Relaxed structures: Pm-3m VTc(110) on P2/c ScTaO4(110)

3 cells of VTc(110) on 1 of ScTaO4(110), with [1-11] along [001]; the film is strained by +1.3% and −2.0% in the plane and +0.3% along its normal. The learned potential PET-MAD placed the film on the substrate, for up to three pairs of terminations. DFT then relaxed up to 6 Å on each side of the interface, with the rest of the substrate held and the rest of the film rigid, and the same atoms of each slab alone.

The interface (40 O, 10 Sc, 10 Ta, 18 Tc and 18 V atoms), relaxed in r2SCAN+rVV10:
96
Lattice="5.1084 0 0 -0.1221 7.4342 0 0 0 43.2" pbc="T T F"
O 1.364 0.898 6.651
O 1.822 4.347 6.714
Sc 1.596 6.354 7.284
Ta 1.345 2.64 7.394
O 4.725 3.022 7.807
O 3.352 6.916 7.905
O 2.232 2.359 9.029
O 0.611 6.033 9.042
Ta 4.027 6.923 9.631
Sc 4.025 3.192 9.678
O 4.88 1.213 9.879
O 3.115 5.03 9.913
O 0.668 3.717 10.73
O 2.382 7.325 10.683
Sc 1.496 1.682 10.944
Ta 1.472 5.409 10.945
O 4.951 6.382 11.475
O 3.219 2.675 11.599
O 2.223 5.328 12.673
O 0.537 1.627 12.773
Ta 4.014 2.616 13.308
Sc 3.953 6.332 13.309
O 3.092 0.713 13.546
O 4.777 4.335 13.513
O 2.383 2.98 14.372
O 0.575 6.793 14.405
Ta 1.46 1.078 14.609
Sc 1.399 4.796 14.608
O 4.937 2.066 15.145
O 3.13 5.8 15.245
O 2.223 0.995 16.338
O 0.415 4.729 16.438
Sc 3.953 1.999 16.975
Ta 3.892 5.717 16.974
O 4.777 0.002 17.179
O 2.97 3.815 17.212
O 2.261 6.082 18.037
O 0.575 2.46 18.07
Sc 1.399 0.463 18.274
Ta 1.338 4.179 18.275
O 4.815 5.168 18.811
O 3.129 1.467 18.911
O 2.067 4.046 20.004
O 0.508 0.432 20.154
Ta 4.005 1.45 20.573
Sc 3.767 5.113 20.587
O 4.669 3.203 20.708
O 2.929 6.992 20.987
O 0.435 5.642 21.675
O 2.634 1.75 22.006
Sc 1.235 3.508 22.049
Ta 1.266 7.282 22.117
O 0.204 1.434 22.373
O 2.963 4.51 22.457
O 2.47 6.934 23.637
Sc 3.85 1.129 23.744
O 0.415 4.125 23.909
Ta 3.959 5.321 23.889
O -0.03 6.929 23.874
O 3.153 2.63 24.88
V 0.71 4.324 25.894
Tc 3.221 4.356 26.131
V 2.365 6.836 26.052
Tc 4.939 6.887 26.052
Tc 1.617 1.934 26.222
V 4.246 1.913 26.324
Tc 3.357 0.621 28.229
Tc 4.997 3.146 28.249
Tc 1.553 5.612 28.16
V 4.128 5.601 28.217
V 0.798 0.621 28.259
V 2.408 3.11 28.286
Tc 1.617 1.875 30.35
Tc 4.947 6.829 30.348
V 4.165 1.872 30.376
V 0.722 4.368 30.37
Tc 3.272 4.371 30.352
V 2.389 6.821 30.36
V 0.778 0.633 32.476
Tc 3.333 0.632 32.483
V 2.44 3.111 32.476
Tc 4.995 3.11 32.483
Tc 1.549 5.588 32.483
V 4.102 5.589 32.476
Tc 1.61 1.872 34.579
V 4.165 1.875 34.599
V 0.719 4.353 34.599
Tc 3.272 4.35 34.579
V 2.381 6.831 34.599
Tc 4.934 6.828 34.579
V 0.778 0.633 36.639
Tc 3.334 0.63 36.608
V 2.44 3.111 36.639
Tc 4.996 3.109 36.608
Tc 1.549 5.587 36.608
V 4.102 5.589 36.639

The strained slab of Pm-3m VTc(110) alone (18 Tc and 18 V atoms), relaxed in r2SCAN+rVV10:
36
Lattice="5.1084 0 0 -0.1221 7.4342 0 0 0 24" pbc="T T F"
Tc 1.606 1.906 6.757
V 4.16 1.907 6.763
V 0.714 4.385 6.763
Tc 3.268 4.384 6.757
V 2.376 6.863 6.763
Tc 4.93 6.862 6.757
V 0.775 0.668 8.787
Tc 3.329 0.668 8.805
V 2.437 3.146 8.787
Tc 4.991 3.146 8.805
Tc 1.545 5.624 8.805
V 4.099 5.624 8.787
Tc 1.606 1.907 10.926
V 4.161 1.907 10.933
V 0.714 4.385 10.933
Tc 3.268 4.385 10.926
V 2.376 6.863 10.933
Tc 4.93 6.863 10.926
V 0.774 0.668 13.047
V 2.436 3.146 13.047
V 4.098 5.624 13.047
Tc 3.329 0.667 13.054
Tc 4.992 3.145 13.054
Tc 1.545 5.623 13.054
Tc 1.606 1.907 15.15
V 4.162 1.91 15.17
V 0.715 4.388 15.17
Tc 3.268 4.385 15.15
V 2.377 6.866 15.17
Tc 4.931 6.863 15.15
V 0.775 0.668 17.21
Tc 3.33 0.666 17.179
V 2.437 3.146 17.21
Tc 4.992 3.144 17.179
Tc 1.546 5.622 17.179
V 4.099 5.624 17.21
